Relaxed surfaces of ZnCo3N (Pm-3m)

Miller indices refer to the conventional cell with roughly a = 3.7 Å. A slab's termination, or an adsorbate's site, needn't be the most stable one. Unless it was free, the lattice is the bulk crystal's, which may come from another functional.

A (100) slab (6 Co, 2 N and 2 Zn atoms, net moment 8 μB), relaxed in r2SCAN with the first 5 atoms held:
10
Lattice="3.7196 0 0 0 3.7196 0 0 0 19.5994" pbc="T T F"
Zn 0 0 5.741
Co 1.86 1.86 5.802
Co 1.86 0 7.62
Co 0 1.86 7.62
N 1.86 1.86 7.62
Zn 0 0 9.455
Co 1.86 1.86 9.504
Co 1.86 0 11.24
Co 0 1.86 11.24
N 1.86 1.86 11.397

A (100) slab (6 Co, 2 N and 2 Zn atoms, net moment 7.9 μB), relaxed in r2SCAN with the first 5 atoms held:
10
Lattice="3.7196 0 0 0 3.7196 0 0 0 19.5994" pbc="T T F"
N 1.86 1.86 5.715
Co 1.86 0 5.862
Co 0 1.86 5.862
Zn 0 0 7.62
Co 1.86 1.86 7.62
Co 1.86 0 9.501
Co 0 1.86 9.501
N 1.86 1.86 9.485
Co 1.86 1.86 11.309
Zn 0 0 11.368

A (100) slab with H added as an adsorbate (12 Co, 1 H, 4 N and 4 Zn atoms, net moment 17.3 μB), relaxed in r2SCAN with the first 10 atoms held:
21
Lattice="3.7196 3.7196 0 -3.7196 3.7196 0 0 0 19.5994" pbc="T T F"
N -1.86 1.86 5.715
N 1.86 1.86 5.715
Co 0 1.86 5.862
Co -1.86 3.72 5.862
Co 1.86 3.72 5.862
Co 0 5.579 5.862
Zn 0 0 7.62
Co -1.86 1.86 7.62
Co 1.86 1.86 7.62
Zn 0 3.72 7.62
Co 0.004 1.871 9.356
N -1.86 1.861 9.507
N 1.86 1.879 9.499
Co -1.874 3.728 9.513
Co -0.002 5.567 9.494
Co 1.873 3.728 9.562
Co 1.498 1.777 11.366
Co -1.484 1.971 11.365
Zn 0.024 3.949 11.36
Zn -0.016 7.224 11.359
H 0.017 2.107 12.245

A (100) slab with H added as an adsorbate (12 Co, 1 H, 4 N and 4 Zn atoms, net moment 17 μB), relaxed in r2SCAN with the first 10 atoms held:
21
Lattice="3.7196 3.7196 0 -3.7196 3.7196 0 0 0 19.5994" pbc="T T F"
N -1.86 1.86 5.715
N 1.86 1.86 5.715
Co 0 1.86 5.862
Co -1.86 3.72 5.862
Co 1.86 3.72 5.862
Co 0 5.579 5.862
Zn 0 0 7.62
Co -1.86 1.86 7.62
Co 1.86 1.86 7.62
Zn 0 3.72 7.62
Co 1.849 3.739 9.443
Co 0.019 5.569 9.443
N -1.831 1.889 9.476
Co 0.012 1.852 9.544
N 1.87 1.87 9.503
Co -1.867 3.732 9.544
Zn 0.088 0.088 11.338
Zn -0.078 3.641 11.328
Co 1.699 5.418 11.331
Co 2.07 2.07 11.37
H 2.859 2.859 12.517

A (100) slab (12 Co, 4 N and 4 Zn atoms, net moment 18.2 μB), relaxed in r2SCAN with the first 10 atoms held:
20
Lattice="3.7196 3.7196 0 -3.7196 3.7196 0 0 0 19.5994" pbc="T T F"
N -1.86 1.86 5.715
N 1.86 1.86 5.715
Co 0 1.86 5.862
Co -1.86 3.72 5.862
Co 1.86 3.72 5.862
Co 0 5.579 5.862
Zn 0 0 7.62
Co -1.86 1.86 7.62
Co 1.86 1.86 7.62
Zn 0 3.72 7.62
Co 0.001 1.849 9.478
Co -1.866 3.717 9.48
Co 1.849 3.714 9.522
N -1.856 5.577 9.501
Co -0.003 5.566 9.519
N 1.853 5.573 9.516
Co 1.676 1.687 11.382
Co -1.674 2.024 11.39
Zn 0.049 3.78 11.421
Zn -0.054 7.366 11.42
